Relaxed crystal structures

SrYbHf2O6 (Pmn21), relaxed in r2SCAN:
{"group": "Pmn2_1", "cell": {"a": 8.055, "b": 5.786, "c": 5.659}, "sites": [["Sr", "2a", 0, 0.2832, 0.007], ["Yb", "2a", 0, 0.8041, 0.4824], ["Hf", "4b", 0.7508, 0.7475, -0.0007], ["O", "2a", 0, 0.726, 0.8936], ["O", "2a", 0, 0.2184, 0.5773], ["O", "4b", 0.7962, 0.0312, 0.2178], ["O", "4b", 0.6983, 0.4513, 0.8011]]}

SrHfGeO5 (C2/c), relaxed in r2SCAN:
{"group": "C2/c", "cell": {"a": 6.971, "b": 9.315, "c": 7.512, "beta": 113.49}, "sites": [["Sr", "4e", 0, 0.1696, 0.25], ["Hf", "4b", 0.5, 0, 0.5], ["Ge", "4e", 0, 0.1827, 0.75], ["O", "4e", 0.5, 0.074, 0.75], ["O", "8f", 0.1856, 0.0656, 0.9128], ["O", "8f", 0.3994, 0.2095, 0.3857]]}

SrCeHf2O7 (Imma), relaxed in r2SCAN:
{"group": "Imma", "cell": {"a": 7.601, "b": 7.43, "c": 10.696}, "sites": [["Sr", "4b", 0, 0, 0.5], ["Ce", "4d", 0.25, 0.25, 0.75], ["Hf", "4a", 0, 0, 0], ["Hf", "4c", 0.25, 0.25, 0.25], ["O", "4e", 0, 0.25, 0.6495], ["O", "4e", 0, 0.25, 0.3253], ["O", "4e", 0, 0.25, 0.9178], ["O", "16j", 0.2024, 0.4665, 0.1293]]}

BaSr3Hf4Ge4O20 (P2), relaxed in r2SCAN:
{"group": "P2", "cell": {"a": 7.014, "b": 9.371, "c": 7.541, "beta": 113.55}, "sites": [["Ba", "1a", 0, 0.1673, 0], ["Sr", "1b", 0, 0.8299, 0.5], ["Sr", "1c", 0.5, 0.6698, 0], ["Sr", "1d", 0.5, 0.3291, 0.5], ["Ge", "1b", 0, 0.1834, 0.5], ["Ge", "1a", 0, 0.8126, 0], ["Ge", "1d", 0.5, 0.6828, 0.5], ["Ge", "1c", 0.5, 0.3178, 0], ["Hf", "2e", 0.5046, -0.0023, 0.2522], ["Hf", "2e", 0.0016, 0.5018, 0.2521], ["O", "1d", 0.5, 0.0717, 0.5], ["O", "1c", 0.5, 0.927, 0], ["O", "1b", 0, 0.576, 0.5], ["O", "1a", 0, 0.4351, 0], ["O", "2e", 0.1826, 0.0648, 0.6616], ["O", "2e", 0.1934, 0.924, 0.1634], ["O", "2e", 0.6848, 0.5657, 0.6612], ["O", "2e", 0.6889, 0.4344, 0.1572], ["O", "2e", 0.4147, 0.2096, 0.1454], ["O", "2e", 0.3967, 0.7899, 0.6334], ["O", "2e", 0.9001, 0.709, 0.1385], ["O", "2e", 0.8971, 0.2936, 0.63]]}

BaHfGeO5 (C2/c), relaxed in r2SCAN:
{"group": "C2/c", "cell": {"a": 7.143, "b": 9.547, "c": 7.619, "beta": 113.72}, "sites": [["Ba", "4e", 0, 0.1686, 0.25], ["Hf", "4b", 0.5, 0, 0.5], ["Ge", "4e", 0, 0.1875, 0.75], ["O", "4e", 0.5, 0.065, 0.75], ["O", "8f", 0.1922, 0.0751, 0.9053], ["O", "8f", 0.4094, 0.206, 0.3892]]}

Sr3PbHf4Ge4O20 (P2), relaxed in r2SCAN:
{"group": "P2", "cell": {"a": 6.984, "b": 9.334, "c": 7.527, "beta": 113.66}, "sites": [["Pb", "1a", 0, 0.1796, 0], ["Sr", "1b", 0, 0.8325, 0.5], ["Sr", "1c", 0.5, 0.6715, 0], ["Sr", "1d", 0.5, 0.3302, 0.5], ["Ge", "1b", 0, 0.1821, 0.5], ["Ge", "1a", 0, 0.8162, 0], ["Ge", "1d", 0.5, 0.6836, 0.5], ["Ge", "1c", 0.5, 0.3186, 0], ["Hf", "2e", 0.4976, -0.0006, 0.2502], ["Hf", "2e", -0.0001, 0.5019, 0.2517], ["O", "1d", 0.5, 0.0746, 0.5], ["O", "1c", 0.5, 0.9284, 0], ["O", "1b", 0, 0.5753, 0.5], ["O", "1a", 0, 0.4252, 0], ["O", "2e", 0.1877, 0.0655, 0.6595], ["O", "2e", 0.19, 0.9258, 0.1692], ["O", "2e", 0.6861, 0.5658, 0.6616], ["O", "2e", 0.6864, 0.4356, 0.1614], ["O", "2e", 0.4026, 0.2116, 0.1385], ["O", "2e", 0.3983, 0.7904, 0.6351], ["O", "2e", 0.898, 0.7077, 0.1339], ["O", "2e", 0.9003, 0.2923, 0.6342]]}

Sr3PbHf4Ge4O20 (C2), relaxed in r2SCAN:
{"group": "I2", "cell": {"a": 6.983, "b": 9.335, "c": 15.053, "beta": 113.66}, "sites": [["Pb", "2a", 0, 0.1797, 0], ["Sr", "2b", 0, 0.171, 0.5], ["Sr", "4c", 0.0017, 0.831, 0.2478], ["Ge", "2a", 0, 0.8154, 0], ["Ge", "2b", 0, 0.8186, 0.5], ["Ge", "4c", -0.0017, 0.1825, 0.2507], ["Hf", "4c", -0.0003, 0.5012, 0.126], ["Hf", "4c", -0.0024, 0.4993, 0.6249], ["O", "2a", 0, 0.4243, 0], ["O", "2b", 0, 0.4284, 0.5], ["O", "4c", 0.0039, 0.5746, 0.2505], ["O", "4c", 0.1862, 0.0659, 0.3316], ["O", "4c", 0.1878, 0.0645, 0.8289], ["O", "4c", 0.1903, 0.9246, 0.0849], ["O", "4c", 0.1864, 0.9357, 0.5805], ["O", "4c", 0.4028, 0.2113, 0.0692], ["O", "4c", 0.3977, 0.2071, 0.567], ["O", "4c", 0.4019, 0.7912, 0.317], ["O", "4c", 0.3968, 0.7907, 0.8177]]}

Sr3BiGaHf4Ge3O20 (C2), relaxed in r2SCAN:
{"group": "I2", "cell": {"a": 6.928, "b": 9.334, "c": 15.006, "beta": 113.35}, "sites": [["Bi", "2a", 0, 0.1906, 0], ["Sr", "2b", 0, 0.1662, 0.5], ["Sr", "4c", -0.0063, 0.8339, 0.2615], ["Ge", "2a", 0, 0.8163, 0], ["Ga", "2b", 0, 0.8181, 0.5], ["Ge", "4c", 0.001, 0.1806, 0.2482], ["Hf", "4c", -0.0108, 0.5045, 0.1272], ["Hf", "4c", -0.009, 0.4992, 0.6224], ["O", "2a", 0, 0.4185, 0], ["O", "2b", 0, 0.4229, 0.5], ["O", "4c", 0.0113, 0.5776, 0.2529], ["O", "4c", 0.188, 0.0663, 0.331], ["O", "4c", 0.1926, 0.0652, 0.8297], ["O", "4c", 0.1822, 0.93, 0.0844], ["O", "4c", 0.1858, 0.9398, 0.5897], ["O", "4c", 0.3749, 0.2039, 0.0633], ["O", "4c", 0.3935, 0.2052, 0.5642], ["O", "4c", 0.4077, 0.7845, 0.327], ["O", "4c", 0.4037, 0.7928, 0.8152]]}

Sr3PbHf4Ge4O20 (P-1), relaxed in r2SCAN:
{"group": "P-1", "cell": {"a": 6.983, "b": 9.335, "c": 15.053, "alpha": 90.05, "beta": 113.65, "gamma": 89.95}, "sites": [["Pb", "2i", 0.7486, 0.9295, 0.8732], ["Sr", "2i", 0.7502, 0.9204, 0.3751], ["Sr", "2i", 0.7512, 0.5805, 0.1232], ["Sr", "2i", 0.7479, 0.5807, 0.6269], ["Hf", "2i", 0.2472, 0.7481, -0.0011], ["Hf", "2i", 0.2497, 0.7497, 0.5002], ["Hf", "2i", 0.2496, 0.7492, 0.2514], ["Hf", "2i", 0.2523, 0.7477, 0.7494], ["Ge", "2i", 0.7485, 0.9318, 0.1253], ["Ge", "2i", 0.7511, 0.9318, 0.6243], ["Ge", "2i", 0.7507, 0.5679, 0.375], ["Ge", "2i", 0.7495, 0.5647, 0.8752], ["O", "2i", 0.2471, 0.8261, 0.1249], ["O", "2i", 0.2539, 0.8236, 0.6255], ["O", "2i", 0.2504, 0.6758, 0.3752], ["O", "2i", 0.2498, 0.6772, 0.8748], ["O", "2i", 0.9359, 0.8157, 0.2064], ["O", "2i", 0.938, 0.8145, 0.704], ["O", "2i", 0.5615, 0.8145, 0.0461], ["O", "2i", 0.5641, 0.8151, 0.5434], ["O", "2i", 0.5634, 0.685, 0.2943], ["O", "2i", 0.5599, 0.674, 0.7901], ["O", "2i", 0.9357, 0.686, 0.4555], ["O", "2i", 0.9403, 0.6743, 0.9597], ["O", "2i", 0.1501, 0.9594, 0.4434], ["O", "2i", 0.1533, 0.9598, 0.9431], ["O", "2i", 0.3494, 0.9591, 0.3083], ["O", "2i", 0.3482, 0.96, 0.8055], ["O", "2i", 0.3548, 0.5428, 0.0584], ["O", "2i", 0.3481, 0.5399, 0.5567], ["O", "2i", 0.1486, 0.5434, 0.1921], ["O", "2i", 0.1467, 0.5396, 0.692]]}
